Relaxed surfaces of ZrTb5N6 (C2/m)

Miller indices refer to the conventional cell with roughly a = 17.8 Å, b = 3.4 Å, c = 5.9 Å, beta = 109.5°. A slab's termination, or an adsorbate's site, needn't be the most stable one. Unless it was free, the lattice is the bulk crystal's, which may come from another functional.

A (311) slab (30 N, 25 Tb and 5 Zr atoms), relaxed in r2SCAN:
60
Lattice="6.8674 0 0 -0.0049 10.2985 0 0 0 25.2847" pbc="T T F"
N 1.664 1.72 7.821
Tb 6.854 3.415 7.817
Tb 3.425 3.471 7.819
N 1.809 5.278 7.846
Tb 6.858 6.887 7.829
N 5.037 8.499 7.849
Tb 3.411 10.272 7.824
Tb 6.858 0.015 7.86
N 5.17 1.715 7.855
N 5.034 5.278 7.867
Zr 3.425 6.87 8.023
N 1.763 8.529 7.992
N 6.846 3.444 10.138
N 3.376 6.926 10.122
Tb 1.712 1.711 10.215
Tb 5.146 1.707 10.225
N 3.44 3.429 10.171
Tb 1.703 5.147 10.23
Tb 5.153 5.142 10.232
N 0.062 6.953 10.175
Zr 1.677 8.617 10.221
Tb 5.152 8.602 10.24
N 0.052 10.23 10.228
N 3.351 10.235 10.167
Zr 0 0 12.642
Tb 3.434 0 12.642
N 1.637 1.636 12.638
Tb 3.442 3.42 12.644
N 1.733 5.144 12.645
N 5.13 5.155 12.639
Tb 0.004 6.889 12.632
Tb 3.421 6.879 12.641
N 1.656 8.648 12.553
N 5.226 8.662 12.647
N 5.207 1.65 12.732
Tb 6.858 3.41 12.652
Tb 1.711 1.696 15.045
N 3.511 0.063 15.118
N 6.811 0.068 15.056
Zr 5.186 1.682 15.064
N 6.8 3.346 15.11
Tb 1.71 5.156 15.053
Tb 5.159 5.151 15.055
N 0.017 6.855 15.147
N 3.423 6.87 15.114
Tb 1.717 8.592 15.059
Tb 5.151 8.587 15.07
N 3.486 3.372 15.162
N 5.1 1.77 17.293
Zr 3.438 3.428 17.261
N 1.826 1.799 17.435
N 1.828 5.02 17.417
N 5.054 5.02 17.439
N 1.692 8.583 17.429
Tb 0.005 10.284 17.425
Tb 3.451 0.027 17.46
Tb 0.005 3.412 17.456
Tb 3.438 6.827 17.466
Tb 0.008 6.883 17.468
N 5.199 8.578 17.463

A (30-1) slab (30 N, 25 Tb and 5 Zr atoms), relaxed in r2SCAN:
60
Lattice="3.4274 0 0 0 20.6443 0 0 0 25.3201" pbc="T T F"
N 0 13.679 7.837
Tb 1.714 15.467 7.803
N 0 17.215 7.83
Tb 1.714 18.935 7.834
Tb 1.714 1.746 7.869
N 0 3.487 7.886
Tb 1.714 5.19 7.867
N 0 7.047 7.905
N 0 10.141 7.902
Tb 1.714 12.001 7.859
N 0 0.028 7.994
Zr 1.714 8.596 8.052
N 1.714 8.597 10.139
Zr 0 0.012 10.199
N 1.714 1.615 10.187
N 1.714 5.146 10.2
Tb 0 13.752 10.22
N 1.714 15.496 10.151
Tb 0 17.211 10.192
N 1.714 19.058 10.154
Tb 0 3.431 10.255
Tb 0 6.852 10.297
Tb 0 10.35 10.294
N 1.714 12.026 10.264
N 0 0.001 12.528
N 0 13.63 12.638
Tb 1.714 15.463 12.61
N 0 17.171 12.621
Tb 1.714 18.937 12.599
Tb 1.714 1.721 12.66
Tb 1.714 5.149 12.721
N 0 6.915 12.699
Tb 1.714 8.623 12.71
N 0 10.457 12.682
Zr 1.714 12.043 12.66
N 0 3.441 12.792
Tb 0 13.736 15.026
Tb 0 17.235 15.023
Tb 0 0.012 15.065
N 1.714 1.828 15.133
Zr 0 3.43 15.121
Tb 0 6.876 15.128
Tb 0 10.335 15.1
N 1.714 12.061 15.056
N 1.714 18.94 15.12
N 1.714 5.029 15.166
N 1.714 8.59 15.169
N 1.714 15.489 15.181
N 0 3.414 17.326
Zr 1.714 15.491 17.268
N 0 13.946 17.418
N 0 17.04 17.415
N 0 20.6 17.434
Tb 1.714 1.697 17.451
Tb 1.714 5.152 17.486
N 0 6.872 17.49
Tb 1.714 8.619 17.517
N 0 10.408 17.483
Tb 1.714 12.086 17.461
Tb 1.714 18.897 17.453

A (40-1) slab (18 N, 15 Tb and 3 Zr atoms), relaxed in r2SCAN with the first 14 atoms held:
36
Lattice="3.4274 0 0 1.7137 12.2856 0 0 0 27.2435" pbc="T T F"
Tb 3.427 12.032 11.397
N 1.714 10.222 11.768
Zr 3.427 8.667 12.075
N 1.714 7.113 12.382
Tb 3.427 5.302 12.754
N 1.714 3.643 13.097
Tb 3.427 1.919 13.449
N 1.714 0.258 13.888
Tb 1.714 10.834 14.114
N 3.427 9.125 14.341
Tb 1.714 7.464 14.78
N 3.427 5.74 15.131
Tb 1.714 4.08 15.475
N 3.427 2.27 15.847
N 1.714 5.46 7.927
Zr 3.427 4.346 8.179
N 1.714 2.568 8.46
Tb 3.427 0.98 8.69
N 3.427 11.532 9.146
Tb 1.714 9.902 9.413
Tb 1.714 6.584 9.889
N 3.427 8.294 9.953
N 3.427 4.8 10.312
Tb 1.714 3.124 10.722
N 3.427 1.399 11.057
Zr 1.714 0.714 16.119
N 1.714 11.434 16.49
Tb 3.427 9.627 16.785
N 1.714 7.976 17.312
Tb 3.427 6.146 17.539
N 1.714 4.5 17.764
Tb 3.427 2.852 18.125
N 1.714 1.146 18.318
Tb 1.714 11.861 18.748
N 3.427 10.103 19.154
Tb 1.714 8.653 19.503
